Relaxed structures: amorphous In62Zn27Sn11 oxide

A learned potential made each cell by melting and quenching, and DFT then relaxed it at 0 K.

A cell of the glass, with its volume free (In26O60Sn5Zn11), relaxed in r2SCAN+rVV10:
102
Lattice="11.0198 0 0 0 11.0198 0 0 0 11.0198" pbc="T T T"
O 3.157 2.63 0.305
In 1.753 0.31 0.608
O 4.371 5.456 0.637
In 0.108 6.215 0.662
In 3.189 7.16 0.708
O 5.911 0.307 0.838
Zn 8.14 4.936 0.792
In 6.785 7.761 0.807
O 4.86 8.444 0.775
In 9.779 2.625 0.859
O 8.637 0.854 1.017
O 10.061 4.762 1.599
O 1.839 5.224 1.574
Sn 3.498 4.017 1.831
In 9.707 9.794 1.841
In 6.86 1.737 1.976
O 7.628 9.244 2.009
O 0.721 10.147 2.032
In 4.657 10.096 2.005
O 7.92 3.463 2.111
O 3.132 0.405 2.245
O 5.192 3.089 2.334
O 7.308 6.288 2.322
O 10.38 7.623 2.254
O 10.915 2.249 2.554
O 3.016 7.867 2.649
In 0.424 4.23 3.145
In 6.35 4.648 3.167
Zn 8.856 6.989 3.325
O 4.372 5.485 3.441
O 2.431 3.431 3.487
In 1.129 7.926 3.482
Zn 1.841 10.793 3.496
O 6.626 0.673 3.704
Zn 4.632 7.447 3.82
O 9.276 10.58 3.775
O 5.293 9.326 3.922
Sn 7.369 9.871 4.126
In 10.201 1.332 4.258
O 0.987 5.926 4.36
O 8.055 8.142 4.688
O 2.399 9.343 4.729
Zn 2.687 1.992 4.812
O 6.855 3.719 4.926
In 2.891 5.175 4.885
O 8.976 5.693 4.948
O 1.062 0.771 4.997
O 10.639 3.382 5.06
O 10.91 8.45 5.089
O 4.291 1.111 5.32
In 6.289 1.692 5.524
O 5.565 6.905 5.548
Sn 8.72 3.819 5.641
O 8.598 1.751 5.672
In 4.069 10.145 5.686
Zn 7.457 6.827 5.969
O 2.743 3.509 6.141
In 10.494 6.79 6.154
In 0.903 9.863 6.241
O 6.996 10.586 6.219
Zn 0.815 3.416 6.624
O 2.952 6.446 6.565
Zn 8.692 0.209 6.966
O 2.583 10.537 7.241
O 5.881 2.667 7.348
O 0.268 5.215 7.272
Sn 4.66 7.108 7.322
Zn 4.162 3.345 7.398
O 4.797 9.102 7.395
O 10.351 10.448 7.431
O 8.757 6.78 7.456
O 8.647 3.856 7.601
O 0.696 7.928 7.944
Zn 6.361 10.008 8.065
O 0.996 2.374 8.187
O 6.03 6.056 8.225
In 1.886 6.138 8.418
In 7.438 2.6 8.835
In 10.899 0.813 8.929
O 8.798 0.981 8.893
O 3.411 4.431 8.862
In 9.801 5.077 8.855
Zn 7.728 7.182 9.032
In 3.018 9.531 8.952
O 3.488 7.435 9.127
O 6.247 0.589 9.152
O 7.064 8.912 9.615
Sn 10.892 8.574 9.665
O 1.064 10.221 9.737
In 1.81 3.279 9.883
O 0.737 5.044 9.899
In 5.31 5.035 9.891
O 9.763 6.897 10.062
O 6.016 3.132 10.294
O 8.896 3.726 10.264
In 4.798 1.43 10.464
In 7.756 10.752 10.472
O 3.477 10.867 10.453
O 7.11 6.1 10.621
O 9.614 9.663 10.732
O 0.456 1.778 10.795
O 1.333 7.727 10.895

A cell of the glass, with its volume free (In26O60Sn5Zn11), relaxed in r2SCAN+rVV10:
102
Lattice="10.9735 0 0 0 10.9735 0 0 0 10.9735" pbc="T T T"
In 4.93 3.706 0.003
In 8.823 10.708 0.03
Sn 10.676 5.81 0.331
Zn 7.58 6.164 0.489
O 3.427 2.29 0.705
O 1.046 7.311 0.746
O 4.233 7.905 0.688
O 2.23 10.064 0.743
O 0.64 2.055 0.946
O 10.494 9.863 0.92
O 3.67 5.212 1.029
Zn 9.786 2.705 1.26
Zn 6.688 1.176 1.395
O 9.211 6.651 1.446
In 1.977 3.791 1.505
O 7.776 9.427 1.545
O 8.639 1.158 1.669
O 5.781 2.874 1.825
O 6.469 5.803 2.021
In 0.841 0.145 2.068
O 0.445 5.112 2.197
Sn 4.657 6.542 2.23
O 5.354 0.039 2.289
In 3.603 9.507 2.301
In 9.511 8.584 2.437
O 8.841 3.73 2.555
In 4.101 1.769 2.784
Zn 1.013 7.106 2.764
O 2.843 7.457 3.024
O 2.676 0.25 3.179
In 6.827 4.086 3.208
O 5.165 8.283 3.25
In 6.692 9.721 3.323
O 2.56 3.227 3.435
O 0.416 9.439 3.402
Zn 8.977 1.812 3.548
O 10.754 1.117 3.718
In 9.843 5.098 3.703
O 10.319 7.111 3.898
O 4.729 5.486 4.01
O 8.709 9.654 4.271
O 7.392 2.287 4.371
O 4.778 2.327 4.675
In 1.251 2.315 4.782
O 7.944 5.082 4.834
In 3.691 7.248 4.941
O 10.802 3.803 5.019
Sn 10.74 10.442 5.022
O 5.881 10.1 5.274
In 3.961 4.111 5.376
Zn 5.192 0.879 5.739
Zn 9.747 7.718 5.652
O 1.071 0.68 6.101
O 2.53 5.849 6.09
In 6.896 6.324 6.074
O 2.809 8.771 6.077
Zn 0.901 4.793 6.241
In 7.368 3.017 6.262
O 5.253 7.409 6.255
In 7.673 10.193 6.328
O 9.413 0.347 6.356
O 2.55 3.047 6.468
O 10.918 9.104 6.548
O 5.76 4.398 6.568
O 8.129 8.146 6.621
O 10.666 6.348 6.702
O 6.816 1.119 6.999
In 1.424 7.64 7.118
In 4.572 9.132 7.165
Zn 2.474 1.114 7.33
O 4.183 0.256 7.397
O 8.566 3.394 7.909
O 7.551 5.955 8.039
O 0.529 4.097 8.101
In 9.662 5.186 8.127
In 10.52 10.899 8.071
Zn 2.599 3.95 8.295
O 6.407 9.577 8.419
Zn 5.861 4.885 8.512
In 5.789 0.723 8.786
In 8.199 7.901 8.776
O 4.055 7.984 8.935
O 2.283 2.106 9.063
O 5.808 2.793 9.15
O 1.389 7.386 9.131
O 1.318 10.54 9.119
O 3.987 4.912 9.264
O 9.472 9.493 9.327
O 9.774 1.362 9.533
Sn 7.926 2.902 9.742
O 9.682 6.535 9.699
In 0.37 2.78 9.756
Sn 5.338 8.79 10.178
In 2.908 6.499 10.272
O 4.723 10.704 10.346
In 2.805 0.618 10.424
O 7.248 1.062 10.407
O 6.927 7.674 10.405
In 0.73 8.954 10.395
O 6.915 4.553 10.49
O 9.606 3.859 10.61
O 1.295 4.67 10.626

A cell of the glass, with its volume free (In26O58Sn4Zn11), relaxed in r2SCAN+rVV10:
99
Lattice="10.8291 0 0 0 10.8291 0 0 0 10.8291" pbc="T T T"
O 6.031 2.176 0.015
O 7.751 4.692 0.152
O 7.777 7.476 0.239
O 0.548 3.196 0.283
Sn 9.188 6.091 0.58
In 3.199 6.9 0.736
O 2.602 0.29 0.821
O 7.571 10.174 0.778
In 1.076 9.49 0.908
In 10.482 1.412 0.999
Sn 5.472 3.909 0.971
Zn 7.243 1.16 1.25
O 3.674 2.984 1.168
O 4.99 5.841 1.273
O 10.212 7.838 1.401
O 1.679 5.637 1.554
In 8.322 8.651 1.955
O 5.358 0.686 2.135
O 9.849 5.157 2.24
O 2.11 8.189 2.164
In 0.872 3.991 2.429
O 0.261 0.077 2.499
In 3.351 1.124 2.649
O 6.422 4.086 2.767
O 5.042 8.134 2.804
O 10.231 2.581 2.907
O 7.806 1.748 3.049
O 7.808 6.791 2.982
In 0.54 6.911 2.97
Zn 5.694 9.894 3.151
In 8.508 3.795 3.26
In 5.74 6.22 3.309
Zn 6.017 2.115 3.442
O 1.931 2.424 3.484
Zn 3.353 8.563 3.549
O 7.55 9.469 3.714
O 3.819 5.695 4.092
O 3.869 10.447 4.114
O 4.422 2.514 4.241
Sn 0.302 1.258 4.258
Zn 3.111 3.91 4.336
O 1.032 5.294 4.382
O 10.319 8.05 4.387
Zn 7.897 0.35 4.47
In 8.3 7.611 4.865
O 9.524 0.656 5.341
O 2.598 8.323 5.31
O 1.268 10.687 5.338
O 8.724 3.843 5.356
O 6.488 6.212 5.356
O 6.43 0.856 5.725
O 0.391 2.744 5.808
In 2.796 6.257 5.815
Sn 3.151 10.265 6.009
In 0.522 8.727 6.065
In 5.036 2.343 6.202
In 10.691 4.926 6.151
O 3.189 4.059 6.445
O 9.148 6.373 6.512
O 7.479 8.687 6.476
O 3.429 1.234 6.821
In 7.565 4.934 6.777
In 5.741 7.505 6.8
In 9.352 2.012 6.894
O 1.055 6.752 6.897
O 4.774 9.379 7.002
In 1.84 2.545 7.394
O 5.986 3.665 7.438
In 6.661 10.463 7.433
O 3.997 6.659 7.567
O 10.204 9.138 7.727
O 2.09 9.74 7.732
O 0.776 4.384 8.089
O 7.871 1.177 8.248
O 8.873 3.74 8.161
In 8.728 7.776 8.233
O 0.145 1.588 8.321
In 4.102 4.618 8.323
O 6.962 6.487 8.261
Zn 0.457 10.498 8.61
In 3.588 8.917 8.913
In 1.13 6.418 8.966
O 7.529 9.371 9.038
O 3.142 2.759 9.152
Zn 10.486 3.343 9.342
In 7.382 3.009 9.439
O 4.9 10.57 9.436
O 9.97 6.432 9.588
O 5.491 4.484 9.843
Zn 8.655 10.809 9.844
O 2.811 5.507 9.862
O 1.968 8.134 10.155
In 6.248 6.385 10.254
O 4.826 7.951 10.331
In 4.025 1.303 10.431
Zn 6.163 9.443 10.501
O 10.594 10.522 10.474
Zn 2.343 3.815 10.699
O 8.738 1.826 10.791

A cell of the glass, with its volume free (In26O60Sn5Zn11), relaxed in r2SCAN+rVV10:
102
Lattice="11.0447 0 0 0 11.0447 0 0 0 11.0447" pbc="T T T"
In 1.193 4.776 0.12
O 2.549 0.886 0.254
In 6.598 8.398 0.301
O 7.54 10.257 0.28
In 9.47 6.195 0.472
In 4.354 10.894 0.715
Sn 9.452 9.846 0.846
O 5.468 1.56 0.897
In 2.43 7.775 0.89
O 4.562 8.891 0.93
O 0.444 6.385 1.266
O 2.32 3.786 1.484
In 6.342 4.609 1.472
Sn 7.324 1.081 1.578
O 9.305 0.531 1.972
Sn 2.296 1.881 2.021
O 3.62 6.555 2.013
O 6.71 7.128 2.034
O 7.474 2.951 2.314
O 9.464 8.654 2.394
O 9.118 5.515 2.498
O 1.758 8.926 2.472
Zn 4.919 7.819 2.639
O 0.968 0.689 2.796
O 3.733 0.681 2.816
O 6.629 10.645 2.755
Zn 10.942 5.862 3.085
O 5.218 4.497 3.154
In 3.143 4.996 3.235
Zn 0.13 8.622 3.352
In 8.262 7.245 3.548
O 10.303 2.933 3.591
Sn 10.271 0.878 3.786
In 2.682 10.138 3.812
O 2.528 2.944 3.894
In 8.442 3.834 3.88
O 4.689 9.114 4.068
O 1.261 5.348 4.266
O 10.272 7.297 4.501
O 11.005 10.145 4.561
Sn 6.482 10.411 4.715
In 4.056 1.911 4.769
O 7.621 5.613 4.801
O 8.577 0.372 4.93
Zn 5.694 5.344 4.914
O 3.771 6.051 5.028
O 5.903 1.212 5.145
In 0.731 3.433 5.095
O 7.754 8.733 5.087
O 3.025 0.211 5.619
O 1.938 8.644 5.561
Zn 9.411 9.663 5.585
O 0.082 1.487 5.683
O 4.981 3.632 5.821
In 3.985 8.101 5.8
O 8.254 3.167 5.926
In 0.64 6.813 5.953
O 10.601 4.883 6.365
In 1.131 10.696 6.447
O 5.638 9.767 6.525
Zn 8.638 5.026 6.555
O 5.527 6.938 6.613
In 3.515 4.812 6.749
In 6.412 2.449 6.832
O 2.04 3.28 6.804
In 9.336 1.407 6.889
In 7.155 8.04 7.073
O 10.222 10.411 7.242
O 1.893 5.975 7.471
O 7.521 0.93 7.76
O 0.01 7.77 7.848
O 8.048 6.252 7.856
O 3.52 8.632 7.931
In 4.268 10.721 7.882
O 4.581 1.881 8.117
In 0.508 4.259 8.147
O 2.127 0.224 8.319
Zn 2.603 2.133 8.359
O 10.219 2.615 8.398
O 4.597 5.287 8.434
Zn 4.691 7.261 8.507
O 7.857 9.22 8.547
O 7.076 3.44 8.649
In 1.843 7.646 8.806
In 9.852 9.042 8.884
In 6.653 5.379 9.21
Zn 7.259 10.882 9.32
O 2.05 3.613 9.544
O 5.278 10.881 9.743
In 8.882 3.234 9.846
In 5.732 2.183 9.932
O 5.974 7.213 9.868
Zn 3.672 4.74 10.032
O 10.444 4.784 10.091
Zn 1.374 10.842 10.165
O 2.484 6.28 10.345
O 10.457 10.527 10.328
O 1.715 8.951 10.391
O 7.807 1.706 10.691
O 5.287 4.117 10.783
O 9.077 8.077 10.777
O 7.865 4.939 10.984

A cell of the glass, with its volume free (In26O61Sn5Zn12), relaxed in r2SCAN+rVV10:
104
Lattice="10.973 0 0 0 10.973 0 0 0 10.973" pbc="T T T"
Zn 10.949 4.713 0.002
O 6.866 7.751 0.096
O 8.656 2.066 0.152
O 1.81 4.708 0.561
O 5.828 2.001 0.832
In 3.816 3.183 0.79
O 1.891 10.042 0.754
O 4.73 9.574 0.932
In 5.779 6.229 1.013
O 9.358 5.09 1.086
O 3.706 6.964 1.144
In 7.676 3.689 1.197
In 0.277 8.897 1.2
In 7.861 9.225 1.271
O 3.3 1.219 1.385
O 0.688 1.774 1.428
O 0.478 6.999 1.767
Sn 5.098 0.405 1.938
In 9.662 1.355 1.938
O 9.682 10.302 1.857
O 6.289 4.777 2.382
In 2.155 5.88 2.434
Sn 4.086 8.414 2.525
O 3.073 3.855 2.693
O 6.722 10.389 2.681
In 1.881 0.374 2.781
Zn 1.097 3.287 2.76
In 9.778 6.252 2.812
O 8.539 7.973 2.833
O 8.279 2.534 2.857
O 5.785 7.526 3.009
O 3.73 10.234 3.276
O 0.778 9.749 3.442
O 0.573 5.013 3.565
O 2.733 7.507 3.642
O 5.092 1.499 3.671
Zn 9.829 9.351 3.743
O 10.888 2.201 3.92
Zn 6.899 1.916 4.061
O 8.8 5.097 4.314
In 6.602 5.497 4.351
In 6.817 8.838 4.362
O 2.479 1.446 4.529
In 4.133 3.335 4.466
Zn 9.234 3.185 4.622
O 10.561 7.657 4.806
O 4.431 5.517 4.897
In 1.497 8.467 4.991
O 6.181 3.554 5.109
O 8.57 9.693 5.14
In 4.114 0.14 5.22
Zn 10.708 5.491 5.268
O 8.131 1.77 5.537
O 7.216 7.102 5.65
O 5.186 9.357 5.619
Sn 0.983 2.253 5.698
O 2.493 3.826 5.796
O 10.833 0.57 6.316
O 10.585 3.651 6.264
O 2.472 9.936 6.281
Zn 8.823 0.257 6.497
O 4.872 1.52 6.549
In 9.041 8.026 6.52
Sn 3.385 5.457 6.606
O 2.425 7.255 6.611
Zn 3.983 8.592 6.947
In 6.808 2.621 6.983
O 10.302 6.323 6.965
Zn 6.722 6.185 7.325
O 1.924 1.746 7.475
Sn 1.125 10.754 7.645
O 7.685 4.457 7.65
O 8.252 9.721 7.709
O 4.983 5.474 7.793
O 0.028 9.01 7.83
In 9.702 4.565 7.992
O 8.189 1.474 8.298
O 2.175 5.199 8.341
In 0.837 7.075 8.265
In 4.066 1.321 8.448
O 7.833 7.312 8.471
Zn 1.678 3.342 8.661
O 4.67 8.23 8.711
O 5.71 2.628 8.87
In 6.576 9.04 9.041
O 2.599 10.73 9.05
Zn 5.859 4.489 9.256
In 9.542 9.778 9.334
O 10.957 0.37 9.429
Zn 9.665 1.914 9.419
O 10.854 3.383 9.388
O 5.307 10.837 9.402
O 10.418 5.964 9.529
O 2.035 7.766 9.849
O 2.903 2.44 9.933
In 6.873 1.227 10.024
In 2.922 5.962 10.24
In 3.546 9.258 10.195
In 8.583 6.575 10.36
O 7.766 10.307 10.426
O 7.157 5.013 10.587
In 1.664 0.912 10.712
O 4.564 4.846 10.761
O 9.677 8.387 10.853
